Relaxed structures: P63/mcm Hf5Si3(10-10) on P-6m2 WC(10-11)

2 cells of Hf5Si3(10-10) on 8 of WC(10-11), with [1-210] along [11-2-3]; the film is strained by +3.5% and −0.6% in the plane and −0.9% along its normal. The learned potential PET-MAD placed the film on the substrate, for up to three pairs of terminations. DFT then relaxed up to 6 Å on each side of the interface, with the rest of the substrate held and the rest of the film rigid, and the same atoms of each slab alone.

The interface (56 C, 40 Hf, 24 Si and 56 W atoms), relaxed in r2SCAN+rVV10:
176
Lattice="-2.9049 7.5774 0 -10.1672 -3.7887 0 0 0 38.4" pbc="T T F"
C -10.17 -0.844 6.629
C -7.265 -0.844 6.629
C -4.36 -0.844 6.629
C -11.622 2.945 6.629
C -8.717 2.945 6.629
C -5.812 2.945 6.629
C -2.908 2.945 6.629
C -4.36 6.734 6.629
W -8.713 -2.392 6.915
W -10.165 1.397 6.915
W -7.26 1.397 6.915
W -4.355 1.397 6.915
W -1.45 1.397 6.915
W -8.713 5.185 6.915
W -5.808 5.185 6.915
W -2.903 5.185 6.915
C -10.168 -2.931 8.471
C -11.62 0.858 8.471
C -8.715 0.858 8.471
C -5.81 0.858 8.471
C -2.905 0.858 8.471
C -10.168 4.646 8.471
C -7.263 4.646 8.471
C -4.358 4.646 8.471
W -10.168 -0.765 8.764
W -7.263 -0.765 8.764
W -4.358 -0.765 8.764
W -11.62 3.023 8.764
W -8.716 3.023 8.764
W -5.81 3.023 8.764
W -2.906 3.023 8.764
W -4.358 6.812 8.764
C -8.716 -1.276 10.367
C -5.811 -1.276 10.367
C -10.169 2.512 10.367
C -7.264 2.513 10.367
C -4.359 2.512 10.367
C -1.454 2.512 10.367
C -5.811 6.301 10.367
C -2.906 6.301 10.367
W -10.167 -2.887 10.671
W -11.62 0.901 10.671
W -8.715 0.901 10.671
W -5.81 0.901 10.671
W -2.905 0.901 10.671
W -10.167 4.69 10.671
W -7.262 4.69 10.671
W -4.357 4.69 10.671
C -10.167 0.393 12.25
C -7.262 0.393 12.25
C -4.357 0.393 12.25
C -1.452 0.393 12.25
C -11.62 4.182 12.25
C -8.715 4.182 12.25
C -5.81 4.182 12.25
C -2.905 4.182 12.25
W -8.715 -1.223 12.563
W -5.81 -1.223 12.563
W -10.167 2.566 12.563
W -7.262 2.566 12.563
W -4.357 2.566 12.563
W -1.452 2.566 12.563
W -5.81 6.355 12.563
W -2.905 6.355 12.563
C -10.161 -1.73 14.126
C -11.617 2.056 14.125
C -8.707 2.064 14.149
C -5.817 2.064 14.135
C -2.912 2.062 14.126
C -4.364 5.847 14.119
C -7.258 -1.728 14.15
C -7.269 5.855 14.16
W -10.158 0.447 14.434
W -7.263 0.445 14.449
W -1.462 0.449 14.423
W -4.363 0.451 14.446
W -11.611 4.232 14.429
W -5.828 4.244 14.438
W -2.912 4.236 14.421
W -8.711 4.242 14.461
C -2.906 7.509 15.936
C -8.71 -0.062 16.017
C -5.817 -0.056 16.021
C -2.918 -0.042 16.022
C -10.152 3.716 16.009
C -4.368 3.737 15.961
C -1.446 3.722 15.986
C -7.278 3.754 16.067
W -10.159 -1.675 16.314
W -11.627 2.076 16.306
W -5.83 2.138 16.332
W -2.904 2.124 16.313
W -4.392 5.918 16.308
W -7.264 -1.693 16.373
W -8.705 2.114 16.368
W -7.266 5.927 16.406
C -8.752 -2.19 17.912
C -1.393 1.621 17.913
C -4.379 1.674 17.927
C -2.976 5.39 17.898
C -10.172 1.525 17.953
C -7.26 1.698 18.007
C -5.787 5.483 18.027
W -2.925 7.498 18.018
W -5.862 0.062 18.135
W -10.313 3.66 18.129
W -4.352 3.798 18.064
W -1.488 3.763 18.131
C -8.72 5.394 18.114
W -8.66 -0.02 18.184
W -2.914 0.107 18.197
W -7.205 3.827 18.276
Hf -10.05 -2.031 19.905
Hf -4.334 5.865 19.946
Hf -4.651 -0.899 20.257
Hf -4.607 2.258 20.3
Hf -9.967 1.074 20.393
Hf -7.275 1.751 20.387
Hf -9.328 4.368 20.369
Si -11.885 3.051 20.529
Hf -2.244 3.575 20.793
Si -7.68 -0.819 20.926
Si -2.469 0.739 20.899
Si -6.596 4.344 21.034
Si -5.399 0.724 22.433
Si -10.384 -1.015 22.453
Si -8.997 2.75 22.471
Si -4.06 4.609 22.454
Hf -0.649 -0.085 22.747
Hf -8.317 -2.879 22.755
Hf -3.152 -1.121 22.831
Hf -5.731 -2.014 22.86
Hf -11.414 1.382 23.303
Hf -8.12 0.391 23.432
Hf -3.03 2.233 23.401
Hf -6.276 3.112 23.437
Hf -10.245 -1.604 25.064
Si -7.327 -1.64 25.064
Hf -5.161 0.29 25.064
Si -2.243 0.254 25.064
Si -12.133 3.292 25.063
Hf -9.217 3.254 25.064
Hf -4.133 5.149 25.064
Si -7.05 5.186 25.063
Hf -8.094 0.355 26.746
Hf -11.367 1.297 26.746
Hf -3.01 2.249 26.746
Hf -6.284 3.191 26.746
Hf -8.279 -2.963 27.315
Hf -5.737 -2.016 27.317
Hf -3.195 -1.068 27.315
Hf -0.653 -0.122 27.317
Si -10.427 -1.143 27.695
Si -5.343 0.752 27.695
Si -9.034 2.793 27.694
Si -3.95 4.688 27.694
Si -7.578 -1.003 29.159
Si -2.495 0.892 29.159
Si -11.88 2.655 29.158
Si -6.797 4.549 29.158
Hf -9.732 0.827 29.526
Hf -7.19 1.774 29.523
Hf -4.648 2.721 29.526
Hf -2.106 3.669 29.523
Hf -9.909 -2.506 30.149
Hf -4.826 -0.611 30.149
Hf -9.554 4.155 30.151
Hf -4.47 6.049 30.151
Hf -7.797 -0.435 31.708
Hf -2.714 1.459 31.708
Hf -11.666 2.087 31.707
Hf -6.583 3.982 31.707
Si -10.671 -0.512 31.766
Si -5.587 1.383 31.766
Si -8.79 2.164 31.765
Si -3.707 4.058 31.765

The strained slab of P63/mcm Hf5Si3(10-10) alone (40 Hf and 24 Si atoms), relaxed in r2SCAN+rVV10:
64
Lattice="-2.9049 7.5774 0 -10.1672 -3.7887 0 0 0 25.6" pbc="T T F"
Hf -10.063 -2.303 7.046
Hf -4.98 -0.409 7.046
Hf -9.614 4.109 7.046
Hf -4.531 6.004 7.046
Si -7.683 -0.928 7.492
Hf -9.839 0.903 7.468
Si -2.599 0.967 7.492
Hf -7.298 1.85 7.464
Si -11.995 2.734 7.492
Hf -4.756 2.797 7.468
Hf -2.214 3.745 7.464
Si -6.911 4.628 7.492
Si -10.551 -1.022 9.323
Si -5.468 0.873 9.323
Si -9.128 2.827 9.323
Si -4.044 4.722 9.323
Hf -8.387 -2.885 9.581
Hf -5.845 -1.939 9.586
Hf -3.303 -0.991 9.581
Hf -0.761 -0.044 9.586
Hf -8.186 0.392 10.163
Hf -11.493 1.413 10.162
Hf -3.102 2.286 10.163
Hf -6.409 3.308 10.163
Si -7.435 -1.563 11.888
Hf -10.353 -1.527 11.887
Si -2.352 0.331 11.888
Hf -5.27 0.368 11.887
Hf -9.326 3.331 11.887
Si -12.242 3.369 11.887
Hf -4.242 5.226 11.887
Si -7.158 5.264 11.887
Hf -8.202 0.432 13.57
Hf -11.476 1.374 13.569
Hf -3.119 2.327 13.57
Hf -6.392 3.268 13.569
Hf -8.387 -2.885 14.138
Hf -5.845 -1.939 14.141
Hf -3.304 -0.991 14.138
Hf -0.762 -0.045 14.141
Si -10.535 -1.066 14.519
Si -5.452 0.829 14.519
Si -9.143 2.871 14.517
Si -4.059 4.765 14.517
Si -7.687 -0.926 15.983
Si -2.603 0.969 15.983
Si -11.989 2.732 15.982
Si -6.906 4.627 15.982
Hf -9.84 0.904 16.35
Hf -7.298 1.851 16.346
Hf -4.757 2.798 16.35
Hf -2.215 3.746 16.346
Hf -10.018 -2.429 16.973
Hf -4.934 -0.534 16.973
Hf -9.662 4.232 16.974
Hf -4.579 6.127 16.974
Hf -7.906 -0.358 18.532
Hf -2.822 1.536 18.532
Hf -11.775 2.165 18.531
Hf -6.692 4.059 18.531
Si -10.779 -0.435 18.589
Si -5.696 1.46 18.589
Si -8.899 2.241 18.588
Si -3.815 4.135 18.588

The interface (56 C, 40 Hf, 24 Si and 56 W atoms), relaxed in r2SCAN+rVV10:
176
Lattice="-2.9049 7.5774 0 -10.1672 -3.7887 0 0 0 38.4" pbc="T T F"
C -10.17 -0.844 6.502
C -7.265 -0.844 6.502
C -4.36 -0.844 6.502
C -11.622 2.945 6.502
C -8.717 2.945 6.502
C -5.812 2.945 6.502
C -2.908 2.945 6.502
C -4.36 6.734 6.502
W -8.713 -2.392 6.788
W -10.165 1.397 6.788
W -7.26 1.397 6.788
W -4.355 1.397 6.788
W -1.45 1.397 6.788
W -8.713 5.185 6.788
W -5.808 5.185 6.788
W -2.903 5.185 6.788
C -10.168 -2.931 8.344
C -11.62 0.858 8.344
C -8.715 0.858 8.344
C -5.81 0.858 8.344
C -2.905 0.858 8.344
C -10.168 4.646 8.344
C -7.263 4.646 8.344
C -4.358 4.646 8.344
W -10.168 -0.765 8.637
W -7.263 -0.765 8.637
W -4.358 -0.765 8.637
W -11.62 3.023 8.637
W -8.716 3.023 8.637
W -5.81 3.023 8.637
W -2.906 3.023 8.637
W -4.358 6.812 8.637
C -8.716 -1.276 10.24
C -5.811 -1.276 10.24
C -10.169 2.512 10.24
C -7.264 2.513 10.24
C -4.359 2.512 10.24
C -1.454 2.512 10.24
C -5.811 6.301 10.24
C -2.906 6.301 10.24
W -10.167 -2.887 10.544
W -11.62 0.901 10.544
W -8.715 0.901 10.544
W -5.81 0.901 10.544
W -2.905 0.901 10.544
W -10.167 4.69 10.544
W -7.262 4.69 10.544
W -4.357 4.69 10.544
C -10.167 0.393 12.123
C -7.262 0.393 12.123
C -4.357 0.393 12.123
C -1.452 0.393 12.123
C -11.62 4.182 12.123
C -8.715 4.182 12.123
C -5.81 4.182 12.123
C -2.905 4.182 12.123
W -8.715 -1.223 12.436
W -5.81 -1.223 12.436
W -10.167 2.566 12.436
W -7.262 2.566 12.436
W -4.357 2.566 12.436
W -1.452 2.566 12.436
W -5.81 6.355 12.436
W -2.905 6.355 12.436
C -10.171 -1.729 14.009
C -7.261 -1.726 14.003
C -11.621 2.057 14.008
C -8.721 2.062 14.004
C -5.809 2.063 14.009
C -2.906 2.06 14.024
C -4.359 5.847 14.016
C -7.26 5.857 14.013
W -10.174 0.443 14.312
W -1.455 0.449 14.314
W -7.266 0.454 14.3
W -4.357 0.455 14.317
W -11.623 4.235 14.303
W -8.713 4.239 14.31
W -5.809 4.236 14.312
W -2.912 4.229 14.32
C -10.17 3.734 15.847
C -2.913 7.524 15.847
C -2.895 -0.061 15.903
C -8.718 -0.049 15.859
C -5.819 -0.047 15.852
C -7.267 3.746 15.89
C -4.361 3.73 15.891
C -1.459 3.718 15.909
W -10.16 -1.679 16.213
W -7.254 -1.666 16.195
W -11.63 2.1 16.195
W -8.734 2.114 16.204
W -5.827 2.133 16.21
W -2.895 2.111 16.243
W -7.257 5.909 16.216
W -4.372 5.899 16.222
C -8.656 -2.148 17.8
C -5.787 -2.115 17.799
C -10.23 1.639 17.758
C -7.309 1.608 17.837
C -4.393 1.609 17.756
C -1.392 1.585 17.827
C -5.818 5.377 17.804
C -2.943 5.382 17.804
W -8.765 0.025 18.003
W -5.841 0.022 17.974
W -12.919 3.752 17.971
W -10.133 3.777 17.992
W -2.925 0 18.072
W -7.274 3.784 18.058
W -4.351 3.788 18.089
W -1.468 3.756 18.11
Si -4.753 1.668 19.748
Si -3.66 5.782 19.756
Hf -8.14 -2.069 20.107
Si -10.125 -0.079 20.143
Si -8.725 3.534 20.109
Hf -5.378 -1.42 20.236
Hf -0.766 1.152 20.15
Hf -7.477 1.142 20.323
Hf -11.133 2.368 20.484
Hf -5.889 4.187 20.617
Hf -2.976 -0.19 20.798
Hf -2.741 3.361 20.938
Si -7.073 -0.725 22.44
Hf -4.973 1.273 22.512
Si -11.939 4.174 22.45
Hf -3.865 6 22.521
Hf -9.936 -0.679 22.614
Si -1.92 1.293 22.63
Hf -9.037 4.068 22.596
Si -6.919 5.894 22.603
Hf -7.86 1.244 24.219
Hf -11.151 2.16 24.187
Hf -2.779 3.173 24.274
Hf -6.048 4.022 24.263
Hf -2.97 -0.19 24.698
Hf -8.047 -2.089 24.757
Hf -5.525 -1.135 24.794
Hf -0.407 0.75 24.817
Si -10.204 -0.254 25.175
Si -5.12 1.64 25.175
Si -8.801 3.662 25.175
Si -3.718 5.556 25.175
Si -7.35 -0.126 26.646
Si -2.267 1.768 26.646
Si -11.655 3.535 26.648
Si -6.571 5.429 26.648
Hf -9.502 1.704 27.024
Hf -6.961 2.652 27.023
Hf -4.419 3.598 27.024
Hf -1.877 4.546 27.023
Hf -9.685 -1.623 27.596
Hf -4.602 0.272 27.596
Hf -9.318 5.031 27.598
Hf -4.234 6.925 27.598
Hf -7.542 0.348 29.247
Hf -2.458 2.242 29.247
Hf -11.467 3.062 29.248
Hf -6.383 4.956 29.248
Si -10.437 0.346 29.286
Si -5.354 2.24 29.286
Si -8.567 3.059 29.286
Si -3.483 4.954 29.286
Hf -9.697 -1.606 31.02
Hf -4.614 0.288 31.02
Hf -9.316 5.007 31.024
Hf -4.232 6.901 31.024
Hf -9.508 1.707 31.506
Hf -6.963 2.648 31.497
Hf -4.424 3.601 31.506
Hf -1.879 4.542 31.497
Si -7.361 -0.112 31.88
Si -2.278 1.782 31.88
Si -11.648 3.513 31.883
Si -6.565 5.407 31.883

The strained slab of P63/mcm Hf5Si3(10-10) alone (40 Hf and 24 Si atoms), relaxed in r2SCAN+rVV10:
64
Lattice="-2.9049 7.5774 0 -10.1672 -3.7887 0 0 0 25.6" pbc="T T F"
Si -10.281 -0.265 6.83
Si -5.198 1.629 6.83
Si -8.895 3.683 6.829
Si -3.812 5.577 6.829
Hf -8.136 -2.08 7.201
Hf -5.594 -1.133 7.212
Hf -3.052 -0.185 7.201
Hf -0.51 0.761 7.212
Hf -7.961 1.261 7.73
Hf -11.215 2.156 7.731
Hf -2.878 3.155 7.73
Hf -6.131 4.051 7.73
Si -7.203 -0.722 9.426
Si -2.12 1.172 9.426
Si -11.973 4.14 9.426
Si -6.889 6.034 9.426
Hf -10.083 -0.764 9.457
Hf -5 1.131 9.457
Hf -9.093 4.182 9.456
Hf -4.009 6.076 9.456
Hf -7.96 1.26 11.114
Hf -11.215 2.157 11.113
Hf -2.877 3.154 11.114
Hf -6.132 4.051 11.113
Hf -8.136 -2.081 11.684
Hf -5.594 -1.133 11.682
Hf -3.052 -0.186 11.684
Hf -0.51 0.761 11.682
Si -10.29 -0.249 12.065
Si -5.206 1.645 12.065
Si -8.887 3.667 12.065
Si -3.804 5.561 12.065
Si -7.437 -0.121 13.537
Si -2.353 1.773 13.537
Si -11.741 3.54 13.538
Si -6.658 5.434 13.538
Hf -9.588 1.709 13.914
Hf -7.047 2.657 13.913
Hf -4.505 3.603 13.914
Hf -1.964 4.552 13.913
Hf -9.771 -1.617 14.486
Hf -4.688 0.277 14.486
Hf -9.404 5.036 14.488
Hf -4.321 6.93 14.488
Hf -7.628 0.353 16.137
Hf -2.545 2.247 16.137
Hf -11.553 3.067 16.138
Hf -6.469 4.961 16.138
Si -10.523 0.351 16.176
Si -5.44 2.246 16.176
Si -8.653 3.064 16.176
Si -3.57 4.959 16.176
Hf -9.784 -1.601 17.91
Hf -4.7 0.293 17.91
Hf -9.402 5.012 17.914
Hf -4.318 6.906 17.914
Hf -9.594 1.712 18.396
Hf -7.049 2.653 18.387
Hf -4.51 3.606 18.396
Hf -1.965 4.548 18.387
Si -7.447 -0.107 18.77
Si -2.364 1.788 18.77
Si -11.735 3.518 18.773
Si -6.651 5.412 18.773

The interface (56 C, 40 Hf, 24 Si and 56 W atoms), relaxed in r2SCAN+rVV10:
176
Lattice="-2.9049 7.5774 0 -10.1672 -3.7887 0 0 0 38.4" pbc="T T F"
C -10.17 -0.844 6.67
C -7.265 -0.844 6.67
C -4.36 -0.844 6.67
C -11.622 2.945 6.67
C -8.717 2.945 6.67
C -5.812 2.945 6.67
C -2.908 2.945 6.67
C -4.36 6.734 6.67
W -8.713 -2.392 6.956
W -10.165 1.397 6.956
W -7.26 1.397 6.956
W -4.355 1.397 6.956
W -1.45 1.397 6.956
W -8.713 5.185 6.956
W -5.808 5.185 6.956
W -2.903 5.185 6.956
C -10.168 -2.931 8.513
C -11.62 0.858 8.513
C -8.715 0.858 8.513
C -5.81 0.858 8.513
C -2.905 0.858 8.513
C -10.168 4.646 8.513
C -7.263 4.646 8.513
C -4.358 4.646 8.513
W -10.168 -0.765 8.805
W -7.263 -0.765 8.805
W -4.358 -0.765 8.805
W -11.62 3.023 8.805
W -8.716 3.023 8.805
W -5.81 3.023 8.805
W -2.906 3.023 8.805
W -4.358 6.812 8.805
C -8.716 -1.276 10.408
C -5.811 -1.276 10.408
C -10.169 2.512 10.408
C -7.264 2.513 10.408
C -4.359 2.512 10.408
C -1.454 2.512 10.408
C -5.811 6.301 10.408
C -2.906 6.301 10.408
W -10.167 -2.887 10.712
W -11.62 0.901 10.712
W -8.715 0.901 10.712
W -5.81 0.901 10.712
W -2.905 0.901 10.712
W -10.167 4.69 10.712
W -7.262 4.69 10.712
W -4.357 4.69 10.712
C -10.167 0.393 12.291
C -7.262 0.393 12.291
C -4.357 0.393 12.291
C -1.452 0.393 12.291
C -11.62 4.182 12.291
C -8.715 4.182 12.291
C -5.81 4.182 12.291
C -2.905 4.182 12.291
W -8.715 -1.223 12.605
W -5.81 -1.223 12.605
W -10.167 2.566 12.605
W -7.262 2.566 12.605
W -4.357 2.566 12.605
W -1.452 2.566 12.605
W -5.81 6.355 12.605
W -2.905 6.355 12.605
C -10.163 -1.728 14.179
C -7.262 -1.73 14.174
C -11.616 2.051 14.179
C -8.715 2.054 14.185
C -5.811 2.068 14.175
C -2.908 2.069 14.18
C -7.265 5.85 14.169
C -4.358 5.853 14.181
W -10.164 0.443 14.487
W -7.265 0.446 14.479
W -4.36 0.456 14.474
W -1.454 0.455 14.474
W -11.616 4.228 14.477
W -8.713 4.227 14.478
W -5.814 4.244 14.479
W -2.906 4.241 14.487
C -5.812 -0.042 16.028
C -2.905 -0.031 16.046
C -10.152 3.694 16.042
C -7.271 3.741 16.049
C -2.907 7.521 16.01
C -8.712 -0.065 16.082
C -1.451 3.72 16.06
C -4.366 3.761 16.066
W -10.158 -1.681 16.375
W -7.259 -1.685 16.36
W -11.612 2.081 16.379
W -8.706 2.086 16.407
W -5.813 2.139 16.374
W -2.924 2.125 16.382
W -7.27 5.925 16.358
W -4.369 5.939 16.38
C -8.658 -2.151 17.87
C -5.823 -2.161 17.945
C -2.914 5.439 17.943
C -10.18 1.521 17.982
C -7.208 1.604 17.967
C -1.448 1.587 17.97
C -4.41 1.677 17.965
C -5.848 5.466 17.962
W -5.81 0.018 18.154
W -3.007 0.064 18.206
W -10.126 3.714 18.196
W -1.526 3.711 18.234
W -12.968 3.79 18.152
W -7.277 3.838 18.186
W -4.356 3.836 18.212
W -8.632 -0.055 18.302
Hf -5.745 2.205 19.912
Si -3.033 5.323 19.93
Si -6.269 5.653 19.896
Hf -6.454 -1.829 20.137
Hf -1.306 0.888 20.196
Si -8.474 3.012 20.215
Hf -10.438 1.235 20.271
Si -11.548 3.933 20.286
Hf -4.251 0.07 21.642
Hf -2.537 3.103 21.745
Hf -7.67 1 21.828
Hf -9.372 -1.613 21.871
Hf -7.34 4.413 22.209
Hf -4.799 5.325 22.177
Hf -12.504 2.573 22.396
Hf -9.934 3.515 22.429
Si -5.219 2.56 22.638
Si -6.579 -1.328 22.776
Si -1.611 0.545 22.8
Si -10.382 0.738 22.837
Si -3.762 -1.19 24.147
Si -8.886 -3.067 24.232
Si -8.068 2.494 24.204
Si -3.008 4.372 24.198
Hf -11.039 -1.249 24.604
Hf -8.478 -0.292 24.603
Hf -5.925 0.645 24.573
Hf -3.413 1.602 24.582
Hf -10.836 2.072 25.155
Hf -5.753 3.966 25.155
Hf -9.027 4.907 25.156
Hf -3.944 6.802 25.156
Hf -9.055 -2.606 26.838
Si -6.888 -0.673 26.837
Hf -3.972 -0.711 26.838
Si -10.07 0.077 26.838
Si -1.804 1.221 26.837
Hf -7.904 2.008 26.838
Si -4.986 1.972 26.838
Hf -2.821 3.902 26.838
Hf -10.829 2.052 28.536
Hf -5.746 3.946 28.536
Hf -9.038 4.928 28.535
Hf -3.955 6.823 28.535
Hf -11.022 -1.244 29.135
Hf -8.48 -0.297 29.135
Hf -5.939 0.65 29.135
Hf -3.397 1.598 29.135
Si -8.856 -3.113 29.404
Si -3.773 -1.219 29.404
Si -8.105 2.517 29.405
Si -3.021 4.412 29.405
Si -6.643 -1.285 31.124
Si -1.559 0.609 31.124
Si -10.313 0.693 31.125
Si -5.23 2.587 31.125
Hf -12.474 2.541 31.279
Hf -9.932 3.495 31.273
Hf -7.39 4.436 31.279
Hf -4.849 5.389 31.273
Hf -9.335 -1.833 31.711
Hf -4.251 0.061 31.711
Hf -7.626 1.245 31.714
Hf -2.543 3.139 31.714

The strained slab of P63/mcm Hf5Si3(10-10) alone (40 Hf and 24 Si atoms), relaxed in r2SCAN+rVV10:
64
Lattice="-2.9049 7.5774 0 -10.1672 -3.7887 0 0 0 25.6" pbc="T T F"
Si -8.312 3.148 6.997
Si -11.507 3.883 6.997
Si -3.228 5.044 6.997
Si -6.423 5.78 6.997
Hf -6.404 -1.849 7.065
Hf -1.321 0.048 7.065
Hf -10.509 1.302 7.065
Hf -5.427 3.201 7.064
Hf -9.366 -1.686 8.627
Hf -4.282 0.208 8.627
Hf -7.548 1.141 8.627
Hf -2.463 3.036 8.626
Hf -12.451 2.569 9.246
Hf -9.909 3.516 9.246
Hf -7.367 4.463 9.246
Hf -4.826 5.411 9.246
Si -6.618 -1.279 9.614
Si -1.534 0.616 9.615
Si -10.295 0.734 9.614
Si -5.211 2.628 9.613
Si -8.848 -3.045 11.078
Si -3.764 -1.15 11.078
Si -8.066 2.5 11.078
Si -2.982 4.394 11.078
Hf -10.998 -1.219 11.455
Hf -8.457 -0.272 11.453
Hf -5.915 0.675 11.455
Hf -3.373 1.622 11.453
Hf -10.814 2.098 12.03
Hf -5.73 3.993 12.03
Hf -9.004 4.934 12.031
Hf -3.921 6.828 12.031
Hf -9.032 -2.579 13.713
Hf -3.949 -0.685 13.713
Si -6.865 -0.647 13.713
Si -10.047 0.104 13.714
Si -1.781 1.247 13.713
Hf -7.881 2.034 13.713
Si -4.963 1.998 13.714
Hf -2.798 3.929 13.713
Hf -10.806 2.078 15.411
Hf -5.723 3.973 15.411
Hf -9.015 4.955 15.41
Hf -3.932 6.849 15.41
Hf -10.999 -1.218 16.01
Hf -8.457 -0.27 16.01
Hf -5.916 0.677 16.01
Hf -3.374 1.624 16.01
Si -8.833 -3.087 16.28
Si -3.75 -1.192 16.28
Si -8.082 2.544 16.28
Si -2.998 4.438 16.28
Si -6.62 -1.259 18
Si -1.536 0.636 18
Si -10.29 0.719 18
Si -5.207 2.613 18
Hf -9.909 3.521 18.148
Hf -4.826 5.415 18.148
Hf -12.451 2.568 18.154
Hf -7.367 4.462 18.154
Hf -9.312 -1.807 18.587
Hf -4.228 0.087 18.587
Hf -7.603 1.271 18.589
Hf -2.52 3.165 18.589
